Relaxed crystal structures

MoBe3B2 (P6/mmm), relaxed in r2SCAN:
{"group": "P6/mmm", "cell": {"a": 4.211, "c": 3.16}, "sites": [["Mo", "1a", 0, 0, 0], ["B", "2c", "1/3", "2/3", 0], ["Be", "3g", 0.5, 0, 0.5]]}

TaBe2B3 (P3m1), relaxed in PBEsol:
{"group": "P3m1", "cell": {"a": 3.105, "c": 6.287}, "sites": [["Ta", "1a", 0, 0, 0], ["B", "1b", "1/3", "2/3", 0.2614], ["B", "1c", "2/3", "1/3", 0.2546], ["Be", "1a", 0, 0, 0.5549], ["B", "1c", "2/3", "1/3", 0.7444], ["Be", "1b", "1/3", "2/3", 0.7304]]}

LiMoBeB3 (P3m1), relaxed in r2SCAN:
{"group": "P3m1", "cell": {"a": 3.056, "c": 7.145}, "sites": [["Mo", "1a", 0, 0, 0], ["B", "1b", "1/3", "2/3", 0.2259], ["B", "1c", "2/3", "1/3", 0.2259], ["Li", "1a", 0, 0, 0.4652], ["B", "1c", "2/3", "1/3", 0.8001], ["Be", "1b", "1/3", "2/3", 0.7454]]}

MoBe3B2 (P6/mmm), relaxed in PBEsol:
{"group": "P6/mmm", "cell": {"a": 4.193, "c": 3.149}, "sites": [["Mo", "1a", 0, 0, 0], ["B", "2c", "1/3", "2/3", 0], ["Be", "3g", 0.5, 0, 0.5]]}

NbCuB4 (P6/mmm), relaxed in r2SCAN:
{"group": "P6/mmm", "cell": {"a": 3.019, "c": 6.89}, "sites": [["Nb", "1a", 0, 0, 0], ["Cu", "1b", 0, 0, 0.5], ["B", "4h", "1/3", "2/3", 0.2472]]}

NbCuB4 (R-3m), relaxed in r2SCAN:
{"group": "R-3m", "cell": {"a": 3.02, "c": 21.838}, "sites": [["Nb", "3a", 0, 0, 0], ["Cu", "3b", 0, 0, 0.5], ["B", "6c", 0, 0, 0.4077], ["B", "6c", 0, 0, 0.2533]]}

NbBe2B2 (I4/mmm), relaxed in r2SCAN:
{"group": "I4/mmm", "cell": {"a": 3.188, "c": 8.532}, "sites": [["Nb", "2a", 0, 0, 0], ["Be", "4d", 0, 0.5, 0.25], ["B", "4e", 0, 0, 0.3976]]}

LiMoBeB3 (Pmm2), relaxed in r2SCAN:
{"group": "Pmm2", "cell": {"a": 3.08, "b": 3.086, "c": 5.675}, "sites": [["Mo", "1a", 0, 0, 0], ["Li", "1c", 0.5, 0, 0.5192], ["Be", "1b", 0, 0.5, 0.3451], ["B", "1b", 0, 0.5, 0.689], ["B", "1d", 0.5, 0.5, 0.1462], ["B", "1d", 0.5, 0.5, 0.8275]]}
